Relaxed structures: amorphous SiO2/HfO2 with an oxide layer of 75% W and 25% Th

Each slab has the added oxide between SiO2 below and HfO2 above. Learned potentials melted, quenched and relaxed it. DFT then relaxed only its middle, for up to 12 steps.

A slab (Hf24O118Si24Th2W6), relaxed in r2SCAN:
174
Lattice="10.5 0 0 0 10.5 0 0 0 30" pbc="T T F"
O 4.976 3.59 5.013
O 7.311 4.863 5.064
O 5.118 6.359 5.073
O 6.064 8.851 5.125
O 5.819 0.955 5.214
O 8.28 0.032 5.345
O 8.697 2.614 5.319
O 0.345 1.408 5.391
O 3.318 1.573 5.491
Si 5.746 4.946 5.529
O 3.46 8.271 5.728
Si 6.719 10.214 5.75
Si 4.845 2.131 5.765
O 9.864 5.05 5.822
Si 5.002 7.804 5.803
Si 9.296 1.217 5.895
Si 8.514 4.124 5.876
Si 1.825 1.175 6.069
O 1.703 10.051 6.074
O 1.164 7.209 6.28
Si 2.095 8.552 6.555
Si 0.31 5.913 6.854
O 5.679 4.941 7.162
O 5.481 2.404 7.275
O 1.847 2.175 7.357
O 7.958 3.794 7.373
O 5.318 7.782 7.403
O 6.62 9.999 7.387
O 9.252 0.925 7.524
O 1.253 4.799 7.586
Si 6.4 3.652 7.846
O 9.771 6.56 7.879
O 2.117 8.838 8.153
Si 1.799 3.466 8.335
Si 5.643 9.071 8.336
O 8.858 8.914 8.553
O 4.357 10.012 8.654
Si 9.049 0.033 8.835
O 3.219 3.792 9.054
Si 9.313 7.472 9.125
O 6.568 3.673 9.412
Si 2.984 9.448 9.353
O 0.95 2.716 9.589
O 10.415 0.239 9.685
O 7.887 0.804 9.686
O 6.19 8.739 9.809
O 8.103 6.729 9.91
O 2.446 0.346 10.002
Si 1.077 1.217 10.225
O 10.468 7.761 10.217
O 3.052 8.206 10.39
Si 3.36 4.135 10.67
O 2.475 5.512 10.768
Si 6.365 3.866 10.983
O 4.888 4.464 11.122
Si 7.638 1.09 11.267
Si 2.685 6.983 11.432
Si 6.142 8.994 11.42
O 6.602 2.332 11.549
Si 7.813 6.502 11.501
O 2.999 2.853 11.568
O 7.365 4.95 11.672
O 7.181 10.162 11.84
O 1.006 1.098 11.886
Si 10.381 7.88 11.851
O 6.665 7.557 12.031
O 8.998 1.396 12.068
O 4.803 9.503 12.146
O 9.18 6.875 12.305
O 1.355 7.41 12.289
O 10.048 9.409 12.282
O 3.859 6.83 12.489
Si 10.183 0.467 12.661
Th 3.44 1.096 12.942
O 2.995 9.836 14.004
O 10.354 0.782 14.23
O 10.286 3.642 14.192
Th 4.347 8.081 14.161
O 4.969 1.639 14.62
O 2.091 2.232 14.574
O 0.137 8.367 14.761
W 0.412 2.38 15.125
O 4.919 5.861 15.232
O 5.702 9.477 15.413
O 2.702 7.274 15.615
W 0.972 7.58 16.024
W 5.126 0.548 16.067
O 9.165 1.85 16.308
O 0.04 6.076 16.544
O 8.11 7.347 16.617
O 8.408 4.466 16.748
O 3.574 0.338 16.755
O 0.626 3.146 16.875
W 4.652 5.742 16.962
O 3.036 4.918 17.332
O 6.234 1.028 17.417
O 5.792 4.494 17.472
O 5.236 7.375 17.503
O 0.895 8.556 17.481
W 8.838 6.136 17.56
W 9.155 2.995 17.679
Hf 1.609 4.299 18.647
O 10.018 4.523 18.631
O 7.696 2.882 18.837
O 7.482 5.931 18.944
O 9.703 6.984 18.999
O 9.999 2.057 19.101
O 2.202 2.375 19.14
O 7.334 9.455 19.245
O 1.875 6.258 19.266
O 4.881 9.566 19.312
O 5.083 2.545 19.432
O 2.178 9.695 19.38
Hf 6.147 0.687 19.475
O 4.827 5.956 19.452
Hf 6.042 7.851 19.495
O 10.146 9.723 19.547
Hf 6.091 4.298 19.616
Hf 0.951 8.054 19.62
Hf 1.031 0.801 19.808
O 2.449 4.296 20.602
O 7.697 0.935 20.789
Hf 3.573 2.564 20.821
Hf 8.883 6.031 20.813
Hf 8.667 9.499 20.802
Hf 8.908 2.655 20.875
Hf 3.374 6.099 20.861
O 7.594 7.64 20.926
Hf 3.563 9.602 20.875
O 7.602 4.328 20.968
O 2.382 7.885 21.127
O 2.432 0.878 21.247
O 4.912 7.845 21.232
O 4.96 0.771 21.256
O 4.876 4.285 21.333
O 10.106 4.334 21.318
O 10.157 7.767 21.304
O 10.223 1.022 21.376
O 3.746 2.586 22.962
O 8.997 2.582 22.961
O 3.748 6.079 22.957
O 8.995 6.084 22.957
O 3.745 9.595 22.954
O 8.994 9.594 22.953
O 1.021 2.584 23.16
O 6.271 2.581 23.151
O 1.018 6.081 23.154
O 6.269 6.077 23.157
O 1.019 9.585 23.15
O 6.268 9.58 23.154
Hf 5.152 0.831 23.443
Hf 10.402 0.834 23.445
Hf 5.153 4.327 23.448
Hf 10.405 4.331 23.448
Hf 5.158 7.829 23.444
Hf 10.406 7.834 23.441
Hf 2.489 2.582 24.548
Hf 7.736 2.578 24.543
Hf 2.491 6.081 24.539
Hf 7.741 6.078 24.542
Hf 2.49 9.586 24.538
Hf 7.741 9.583 24.539
O 3.779 0.834 24.916
O 9.028 0.831 24.918
O 3.781 4.333 24.92
O 9.028 4.333 24.916
O 3.782 7.835 24.909
O 9.033 7.835 24.91
O 1.337 0.831 24.972
O 6.585 0.831 24.968
O 1.34 4.335 24.974
O 6.588 4.327 24.973
O 1.343 7.834 24.962
O 6.594 7.829 24.969

A slab (Hf24O118Si24Th2W6), relaxed in r2SCAN:
174
Lattice="10.5 0 0 0 10.5 0 0 0 31" pbc="T T F"
O 4.485 0.013 5.013
O 4.401 7.62 5.075
O 4.502 2.638 5.559
Si 3.951 9.093 5.612
O 2.312 8.982 5.653
O 3.802 5.15 5.755
Si 5.057 1.201 6.01
O 6.688 1.162 6.175
O 2.048 3.235 6.387
Si 3.596 3.694 6.403
Si 4.222 6.594 6.356
O 0.42 6.954 6.79
Si 1.615 8.083 6.862
O 10.227 4.294 7.012
O 8.996 0.065 7.062
O 5.656 6.439 7.098
O 4.698 9.013 7.075
O 8.428 6.353 7.288
O 2.917 7.122 7.271
Si 7.608 0.792 7.491
O 4.47 0.941 7.527
Si 0.862 3.185 7.487
Si 9.959 5.845 7.529
O 0.477 1.61 7.67
O 0.916 9.347 7.663
Si 10.395 0.1 7.924
O 4.059 3.789 7.951
Si 6.963 6.134 7.99
Si 5.059 10.08 8.223
O 6.933 4.547 8.281
O 8.03 2.126 8.362
O 6.671 10.283 8.39
O 1.39 3.783 8.914
Si 5.427 4.039 8.956
O 10.028 5.737 9.148
O 7.098 7.21 9.211
O 9.866 10.434 9.425
O 4.351 9.618 9.585
O 5.927 2.696 9.747
Si 7.558 2.464 9.878
O 5.156 5.182 10.114
O 8.268 3.835 10.354
O 2.765 7.56 10.372
Si 1.363 3.78 10.534
Si 9.331 5.065 10.466
O 1.956 10.174 10.514
Si 3.196 9.122 10.605
Si 7.632 7.521 10.726
O 7.95 1.179 10.801
Si 9.031 10.451 10.796
O 2.435 4.913 10.952
O 8.268 9.008 10.965
O 1.546 2.251 11.055
O 8.659 6.34 11.179
O 0.026 4.339 11.252
Si 2.645 6.406 11.54
Si 1.293 0.732 11.567
Si 5.456 5.83 11.604
O 6.282 7.23 11.581
O 10.236 0.321 11.853
O 3.717 9.194 12.125
O 4.061 6.226 12.319
O 6.219 4.761 12.555
O 1.531 6.921 12.599
O 2.148 0.591 12.962
O 7.03 2.417 13.583
O 8.785 7.341 13.848
W 3.306 9.933 13.854
O 4.959 0.003 14.047
W 7.075 4.161 14.127
O 8.773 4.546 14.141
Si 1.434 7.382 14.158
O 3.036 8.04 14.405
O 0.682 8.824 14.392
O 4.134 2.491 14.456
O 1.325 3.55 14.909
O 6.585 5.942 14.984
O 6.578 8.494 15.017
O 0.807 6.244 15.059
Hf 6.008 1.543 15.212
W 7.988 7.433 15.347
O 2.743 0.042 15.439
W 2.97 3.295 15.545
O 10.197 0.47 15.609
O 6.361 3.49 15.713
Si 0.097 9.428 15.803
O 3.658 4.895 15.884
Hf 10.261 4.657 15.951
Th 4.738 7.075 15.993
O 9.324 2.903 16.066
O 9.234 8.616 16.198
O 7.637 0.828 16.291
Si 9.183 1.392 16.508
O 8.638 5.917 16.576
O 5.055 0.875 16.806
O 2.482 7.087 16.885
O 2.861 2.261 16.975
O 1.186 9.303 17.031
O 4.473 8.979 17.083
O 6.892 7.652 17.333
Hf 3.207 0.139 17.5
O 0.494 4.517 17.753
O 5.27 5.782 17.904
O 9.578 1.181 18.075
Th 6.406 9.82 18.098
Hf 7.305 5.925 18.244
W 1.666 7.755 18.278
O 7.931 3.809 18.469
O 10.467 7.091 18.493
O 2.831 8.936 19.022
O 2.055 1.059 19.055
O 5.083 3.065 19.074
O 4.417 0.345 19.274
O 2.42 6.29 19.307
Hf 4.199 5.068 19.443
O 2.746 3.693 19.452
O 0.343 9.379 19.542
Hf 0.191 0.905 19.634
O 6.914 1.274 19.572
W 6.821 3.164 19.698
Hf 0.91 4.712 19.708
O 8.14 9.549 19.665
O 7.801 6.925 19.902
O 5.405 8.445 19.923
O 6.345 4.981 20.085
Hf 9.547 8.005 20.153
Hf 3.561 1.93 20.264
O 0.105 2.975 20.518
O 10.489 6.195 20.919
Hf 3.76 9.307 20.901
O 4.424 5.949 21.223
Hf 7.73 0.313 21.251
Hf 6.104 7.217 21.329
O 9.678 0.48 21.43
O 7.492 2.879 21.379
O 1.901 4.564 21.608
O 2.114 1.61 21.73
O 4.684 3.155 21.739
O 2.008 8.988 21.732
O 4.354 0.514 21.84
O 7.228 9.024 22.031
O 9.846 8.282 22.171
Hf 0.852 3.042 22.527
O 4.567 8.243 22.504
Hf 3.546 4.783 22.77
Hf 0.565 6.574 22.938
Hf 0.485 9.957 22.992
Hf 6.246 3.082 23.127
O 6.997 6.691 23.071
O 7.107 0.984 23.174
O 2.562 6.354 23.318
Hf 3.466 1.263 23.553
O 0.155 4.688 23.6
Hf 8.328 8.306 23.635
O 0.114 1.52 23.696
O 2.713 3.191 23.726
O 5.347 4.815 23.828
O 8.135 3.395 23.891
O 2.18 10.318 23.857
O 1.093 8.229 24.105
Hf 3.185 8.387 24.108
O 9.391 6.728 24.341
O 9.27 9.986 24.252
O 5.182 2.006 24.377
Hf 6.221 0.071 24.791
Hf 8.903 1.644 24.811
O 4.302 10.12 24.809
Hf 5.989 6.528 24.851
Hf 9.028 4.771 25.026
O 6.787 8.599 24.961
O 4.235 7.26 25.353
O 7.373 5.53 25.825
O 9.626 3.115 25.93
O 7.461 0.952 25.981

A slab (Hf24O118Si24Th2W6), relaxed in r2SCAN:
174
Lattice="10.5 0 0 0 10.5 0 0 0 31" pbc="T T F"
O 0.985 2.749 5.497
O 1.237 5.369 5.623
O 4.037 5.784 5.695
O 2.299 7.861 5.849
O 2.121 0.061 5.871
O 10.129 0.573 5.872
O 9.185 4.072 6.08
Si 1.067 1.28 6.206
Si 0.334 4.105 6.194
O 6.572 4.59 6.183
Si 2.515 6.272 6.172
O 6.233 7.219 6.243
O 8.583 8.67 6.176
O 7.373 2.01 6.259
Si 5.492 5.781 6.509
Si 7.741 3.559 6.71
Si 1.964 9.177 6.746
O 6.373 9.893 6.716
Si 9.562 9.841 6.784
Si 7.108 8.425 6.875
Si 7.122 0.737 7.274
O 0.416 9.106 7.296
O 8.574 0.166 7.801
O 1.441 1.63 7.775
O 0.587 4.054 7.795
O 2.531 6.176 7.789
O 5.068 5.57 8.069
O 2.905 9.26 8.072
O 3.155 3.699 8.339
O 7.752 3.458 8.366
O 7.347 8.009 8.435
O 6.284 1.317 8.53
Si 1.657 3.068 8.511
Si 3.575 5.255 8.623
Si 6.812 2.591 9.398
Si 3.052 9.572 9.652
Si 8.127 8.206 9.837
O 9.538 9.003 9.847
O 2.858 0.641 9.996
O 1.292 2.739 10.053
O 5.496 3.332 10.06
O 3.213 5.581 10.166
O 1.78 8.746 10.215
O 8.547 6.746 10.39
O 4.477 9.22 10.393
O 7.692 2.041 10.651
Si 1.691 1.369 10.845
O 7.055 8.9 10.813
Si 0.342 9.219 10.798
O 0.453 0.332 11.037
O 7.134 4.768 11.2
Si 5.743 4.022 11.537
Si 5.69 9.463 11.456
Si 8.044 5.972 11.687
Si 3.065 5.455 11.783
O 6.099 0.436 11.966
Si 7.108 1.688 12.138
O 0.228 8.316 12.142
O 4.58 4.944 12.16
O 2.276 1.804 12.28
O 1.995 4.383 12.37
O 2.606 6.858 12.432
O 6.115 2.885 12.618
O 7.011 6.871 12.55
O 9.224 5.565 12.691
O 5.367 8.706 12.896
O 8.376 1.598 13.149
O 2.506 9.573 13.142
Si 1.839 3.021 13.237
W 1.627 8.173 13.478
O 0.309 2.731 13.71
W 6.46 7.763 14.074
Si 9.29 2.435 14.208
Si 9.05 5.416 14.312
O 2.866 3.092 14.495
O 8.634 3.872 14.539
O 0.362 8.772 14.658
O 7.564 8.963 14.72
O 7.805 6.388 14.882
O 2.667 7.483 15.013
O 10.292 6.084 15.054
O 5.431 1.817 15.244
O 5.401 7.108 15.334
O 5.146 4.467 15.516
O 9.29 1.59 15.601
W 4.218 2.863 15.779
O 4.46 9.505 15.756
Th 9.372 7.939 16.11
W 3.453 8.329 16.464
O 3.242 1.605 16.771
O 1.84 9.175 16.765
O 8.588 5.021 17.059
Th 6.041 5.548 17.221
O 8.823 9.979 17.311
W 9.221 1.194 17.435
O 0.499 1.355 17.619
O 4.21 7 17.632
O 4.447 3.606 17.66
O 0.82 4.381 17.697
O 7.854 2.348 17.799
O 7.584 7.36 17.795
Hf 2.259 0.326 17.91
O 0.05 7.05 17.856
W 9.932 5.256 18.177
O 3.767 9.347 18.337
O 9.19 1.176 19.495
O 2.866 1.463 19.534
Hf 4.38 2.796 19.464
O 6.228 4.033 19.483
O 9.244 4.021 19.491
O 1.327 9.86 19.506
O 5.83 6.525 19.581
O 5.893 1.476 19.736
Hf 4.262 7.962 19.717
Hf 7.637 7.702 19.756
Hf 7.699 2.605 19.921
O 9.497 6.419 19.855
O 2.372 7.045 19.887
Hf 0.534 8.059 20.182
O 6.209 9.038 20.172
O 9.13 8.982 20.218
O 3.972 4.253 20.787
O 0.871 4.279 21.122
O 3.897 9.466 21.089
Hf 9.624 0.194 21.238
Hf 2.293 0.276 21.199
Hf 5.955 5.26 21.2
Hf 5.656 0.165 21.256
Hf 9.549 5.029 21.338
Hf 2.4 5.511 21.282
O 7.716 3.966 21.535
O 7.674 1.122 21.62
O 7.553 6.629 21.597
O 0.643 1.443 21.704
O 4.276 6.647 21.695
O 0.708 9.35 21.735
O 4.129 1.447 21.75
O 0.612 6.702 21.769
O 2.399 0.248 23.359
O 5.908 0.251 23.357
O 9.409 0.251 23.353
O 2.397 5.5 23.361
O 5.906 5.505 23.357
O 9.403 5.504 23.364
O 5.904 2.776 23.549
O 5.911 8.028 23.548
O 2.402 2.772 23.559
O 9.403 2.778 23.551
O 2.412 8.025 23.556
O 9.414 8.026 23.556
Hf 0.65 1.658 23.842
Hf 4.154 1.66 23.845
Hf 7.656 1.66 23.838
Hf 0.66 6.908 23.849
Hf 4.16 6.911 23.843
Hf 7.66 6.911 23.844
Hf 2.402 4.243 24.945
Hf 5.905 4.245 24.939
Hf 9.403 4.244 24.944
Hf 2.412 9.494 24.945
Hf 5.913 9.493 24.939
Hf 9.414 9.496 24.94
O 0.655 0.282 25.314
O 4.157 0.285 25.313
O 7.665 0.285 25.308
O 0.654 5.533 25.321
O 4.153 5.535 25.311
O 7.652 5.537 25.316
O 0.649 3.091 25.371
O 4.157 3.095 25.369
O 7.652 3.094 25.367
O 0.665 8.341 25.377
O 4.167 8.343 25.371
O 7.66 8.344 25.369

A slab (Hf24O118Si24Th2W6), relaxed in r2SCAN:
174
Lattice="10.5 0 0 0 10.5 0 0 0 31" pbc="T T F"
O 5.09 1.649 5.492
O 2.459 2.173 5.508
O 3.092 10.142 5.475
O 7.808 2.2 5.757
O 2.63 7.328 5.782
Si 3.602 1.123 5.978
O 6.095 4.151 6.019
O 10.441 2.784 6.072
O 9.418 0.23 6.236
Si 6.279 2.517 6.209
O 2.141 4.635 6.166
O 0.182 6.115 6.228
Si 3.26 8.761 6.325
Si 1.507 3.139 6.405
Si 9.194 1.832 6.534
O 4.846 8.746 6.549
Si 1.749 6.162 6.558
O 8.343 5.433 6.665
O 9.32 8.074 6.792
Si 6.777 5.261 7.009
O 6.265 6.781 6.965
O 7.219 9.412 7.087
Si 9.443 6.507 7.164
Si 8.832 9.543 7.188
Si 6.088 8.315 7.455
O 3.617 1.126 7.609
O 6.202 2.205 7.808
O 2.619 8.9 7.803
O 1.699 2.822 8
O 8.988 1.961 8.159
O 1.749 6.509 8.165
O 6.53 4.688 8.509
Si 3.077 2.262 8.636
O 4.138 3.494 8.736
O 9.324 9.931 8.687
O 9.465 6.393 8.795
Si 5.746 3.326 8.886
Si 2.61 7.685 8.877
O 5.972 8.357 9.088
O 3.969 6.852 9.191
Si 9.185 0.898 9.364
O 2.974 1.585 10.108
Si 5.179 7.395 10.101
O 2.003 8.422 10.138
O 10.496 1.235 10.252
O 7.944 0.863 10.402
O 6.066 2.874 10.377
Si 9.347 6.654 10.419
O 5.985 6.114 10.601
O 8.476 7.971 10.877
O 8.491 5.442 11.139
O 0.259 6.927 11.225
O 4.684 8.261 11.338
Si 1.196 8.243 11.512
Si 3.14 1.419 11.717
Si 0.256 0.725 11.772
Si 6.987 5.65 11.764
O 0.378 9.608 11.761
Si 7.835 0.711 12.009
Si 5.8 2.892 11.967
O 4.222 2.544 12.244
O 3.734 10.484 12.176
O 1.607 1.445 12.316
Si 8.02 8.268 12.43
O 7.296 9.727 12.402
O 6.368 4.336 12.468
Si 3.838 8.916 12.532
O 9.356 0.974 12.626
O 6.764 1.754 12.604
O 2.36 8.201 12.654
O 0.345 3.981 12.85
O 7.023 6.957 12.801
O 4.151 6.002 13.394
O 9.106 8.332 13.594
O 4.69 8.602 13.897
W 0.082 4.516 14.439
W 4.96 6.855 14.606
O 8.777 4.925 14.651
O 1.147 5.9 14.775
O 2.62 0.256 15.136
O 6.197 5.505 15.074
O 6.086 2.819 15.64
O 0.636 3.258 15.619
O 6.965 7.759 15.577
Th 8.954 9.396 15.599
O 6.877 0.138 15.765
W 7.838 6.174 15.84
O 0.848 8.805 15.914
O 3.793 6.857 15.95
O 9.415 7.027 16.013
O 0.039 0.602 16.324
W 1.703 10.413 16.524
W 6.346 1.54 16.731
Th 1.594 6.918 16.867
O 2.156 1.626 17.535
O 7.675 5.501 17.485
Hf 1.124 3.489 17.608
O 0.009 5.194 17.6
O 8.65 8.945 17.646
O 7.82 1.964 17.695
O 2.613 4.922 17.707
O 2.667 9.093 17.668
O 4.849 1.388 17.787
O 10.068 3.112 19.005
Hf 9.054 5.062 19.009
Hf 3.343 1.653 19.208
O 1.84 7.027 19.37
O 9.548 6.995 19.424
O 9.719 0.106 19.453
O 2.041 3.369 19.514
O 4.352 6.995 19.501
O 6.869 7.28 19.499
O 7.204 10.477 19.524
O 1.947 0.038 19.57
Hf 8.454 1.688 19.64
Hf 8.577 8.829 19.568
O 7.633 3.687 19.706
Hf 3.248 5.187 19.737
Hf 3.16 8.808 19.767
O 4.523 3.304 19.862
O 4.348 0.107 20.047
O 10.059 5.078 20.868
Hf 0.502 6.974 20.931
W 5.843 7.016 20.903
Hf 0.574 0.064 20.989
Hf 0.641 3.34 21.013
Hf 6.136 3.745 20.995
O 10.02 8.761 21.131
Hf 6.005 10.332 21.061
O 4.811 5.396 21.159
O 9.834 1.828 21.27
O 4.794 8.554 21.272
O 6.932 1.774 21.357
O 2.052 5.272 21.384
O 2.02 8.709 21.422
O 1.999 1.765 21.487
O 7.158 5.547 21.475
O 7.234 8.679 21.469
O 0.813 0.04 23.099
O 6.062 0.035 23.111
O 0.808 3.535 23.1
O 6.058 3.53 23.113
O 0.81 7.037 23.101
O 6.059 7.026 23.113
O 3.342 0.034 23.295
O 8.591 0.033 23.305
O 3.338 3.539 23.297
O 8.585 3.53 23.313
O 3.34 7.037 23.297
O 8.588 7.032 23.308
Hf 2.225 1.786 23.579
Hf 7.474 1.78 23.6
Hf 2.224 5.287 23.581
Hf 7.474 5.281 23.599
Hf 2.225 8.787 23.581
Hf 7.477 8.782 23.595
Hf 4.808 0.033 24.692
Hf 10.066 0.034 24.69
Hf 4.807 3.534 24.694
Hf 10.066 3.531 24.692
Hf 4.807 7.033 24.694
Hf 10.064 7.033 24.691
O 0.861 1.786 25.057
O 3.661 1.785 25.108
O 6.104 1.78 25.072
O 8.918 1.78 25.125
O 0.86 5.284 25.058
O 3.661 5.287 25.113
O 6.104 5.278 25.072
O 8.919 5.284 25.121
O 0.859 8.788 25.056
O 3.66 8.785 25.116
O 6.103 8.783 25.062
O 8.918 8.784 25.121

A slab (Hf24O118Si24Th2W6), relaxed in r2SCAN:
174
Lattice="10.5 0 0 0 10.5 0 0 0 31" pbc="T T F"
O 4.387 8.602 5.478
O 2.157 7.042 5.618
O 7.006 9.18 5.643
O 1.742 9.541 5.696
O 4.971 0.527 5.888
O 9.665 8.575 5.905
Si 2.89 8.423 6.053
Si 5.517 9.542 6.195
O 5.868 2.868 6.333
O 10.315 5.756 6.298
O 10.125 0.453 6.426
O 2.182 4.626 6.358
O 7.888 6.806 6.402
O 8.047 4.34 6.502
Si 8.16 8.385 6.477
Si 0.329 9.527 6.516
O 3.144 2.26 6.641
Si 1.388 6 6.595
Si 4.702 1.822 6.799
O 0.4 2.81 6.816
Si 8.85 5.644 6.966
Si 1.938 3.24 7.12
Si 7.188 3.207 7.224
Si 9.874 1.693 7.397
O 8.286 2.009 7.38
O 3.113 8.473 7.67
O 5.635 9.435 7.808
O 1.496 6.551 8.127
O 8.072 8.752 8.071
O 0.643 9.047 8.053
O 4.987 1.571 8.392
O 8.966 5.626 8.59
Si 1.843 8.073 8.595
O 1.97 3.516 8.705
O 6.578 3.609 8.694
O 10.328 1.296 8.882
Si 6.776 9.222 8.935
Si 5.457 2.722 9.453
O 7.216 0.101 9.634
O 4.198 3.587 9.931
Si 2.658 3.165 10.099
O 2.14 8.278 10.135
O 6.18 8.268 10.083
Si 8.969 5.248 10.164
Si 0.621 1.264 10.329
O 2.226 1.597 10.252
O 8.52 3.724 10.53
O 5.954 2.069 10.825
O 10.46 5.483 10.788
O 7.891 6.201 10.899
Si 6.837 0.753 11.057
O 0.54 10.427 11.232
O -0.001 2.386 11.318
O 2.102 3.989 11.342
Si 2.615 7.934 11.638
Si 5.707 8.617 11.598
O 8.203 1.248 11.72
Si 8.965 2.683 11.706
Si 1.173 5.202 11.816
O 4.195 8.159 11.784
O 2.197 6.429 11.946
O 5.962 10.19 11.903
Si 7.647 6.555 12.454
O 6.653 7.841 12.636
O 1.897 8.851 12.732
Si 0.95 10.156 12.791
O 9.019 7.06 13.106
O 8.779 3.259 13.177
O 0.609 4.904 13.324
O 6.928 5.384 13.298
O 1.897 0.784 13.569
O 10.161 9.911 13.694
Hf 7.669 4.088 14.542
O 6.038 2.756 14.8
Th 9.004 8.432 14.811
O 4.327 0.66 14.926
Si 2.683 0.678 14.973
W 0.888 5.55 15.054
O 2.586 5.64 15.061
O 9.109 5.301 15.284
O 0.456 7.264 15.302
O 8.015 0.141 15.391
O 2.102 9.903 15.821
O 2.714 2.056 15.902
W 4.768 2.259 15.936
O 8.722 2.715 16.001
O 4.227 3.906 16.453
O 0.627 4.452 16.542
W 9.021 1.017 16.551
O 6.985 4.664 16.649
O 7.547 8.301 16.683
O 9.952 9.579 16.676
O 0.39 1.226 16.868
O 5.157 7.167 16.972
Hf 8.992 4.715 17.228
W 1.177 9.756 17.45
O 5.471 1.805 17.516
Hf 5.322 5.282 17.615
O 1.724 8.069 17.848
O 9.373 6.464 17.987
W 6.38 8.115 17.985
O 8.368 0.963 18.181
Th 1.536 2.813 18.157
O 3.319 5.962 18.273
O 5.595 9.627 18.309
O 2.243 0.328 18.375
O 9.795 3.287 18.427
O 6.552 6.328 18.9
O 4.595 4.021 19.195
O 0.063 9.476 19.188
O 1.344 4.588 19.38
W 2.568 7.1 19.356
O 7.4 3.65 19.496
Hf 9.469 7.643 19.536
O 7.681 8.613 19.48
Hf 5.66 2.306 19.605
O 3.781 8.385 19.567
O 0.546 1.623 19.956
Hf 8.971 2.253 19.977
O 0.808 7.016 20.128
O 7.078 1.137 20.308
O 4.178 1.208 20.318
O 9.046 6.1 20.807
Hf 7.286 5.083 20.977
O 2.898 6.346 21.006
Hf 4.058 9.897 20.971
Hf 0.426 10.369 20.994
Hf 4.084 4.718 21.116
Hf 0.525 5.05 21.067
Hf 7.641 9.913 21.086
O 5.632 5.998 21.308
O 9.193 0.792 21.409
O 9.422 3.66 21.421
O 5.74 3.417 21.499
O 9.401 8.818 21.473
O 5.808 9.132 21.539
O 2.202 9.376 21.47
O 2.262 3.803 21.613
O 0.539 4.83 23.176
O 4.04 4.831 23.178
O 7.542 4.827 23.177
O 0.547 10.081 23.172
O 4.046 10.076 23.173
O 7.541 10.079 23.175
O 0.54 2.305 23.37
O 4.043 2.303 23.363
O 7.538 2.302 23.368
O 7.545 7.549 23.365
O 0.537 7.553 23.371
O 4.04 7.551 23.373
Hf 2.291 3.42 23.656
Hf 5.79 3.422 23.658
Hf 9.289 3.42 23.658
Hf 2.29 8.667 23.656
Hf 5.793 8.668 23.657
Hf 9.29 8.67 23.656
Hf 0.542 0.832 24.756
Hf 4.043 0.832 24.755
Hf 7.539 0.834 24.759
Hf 0.536 6.082 24.762
Hf 4.037 6.081 24.763
Hf 7.541 6.083 24.76
O 2.288 4.786 25.132
O 5.787 4.79 25.133
O 9.288 4.79 25.132
O 2.295 10.036 25.127
O 5.794 10.039 25.129
O 9.294 10.043 25.124
O 2.295 1.978 25.18
O 5.788 1.983 25.186
O 9.288 1.982 25.185
O 2.284 7.228 25.186
O 5.793 7.231 25.184
O 9.286 7.234 25.191
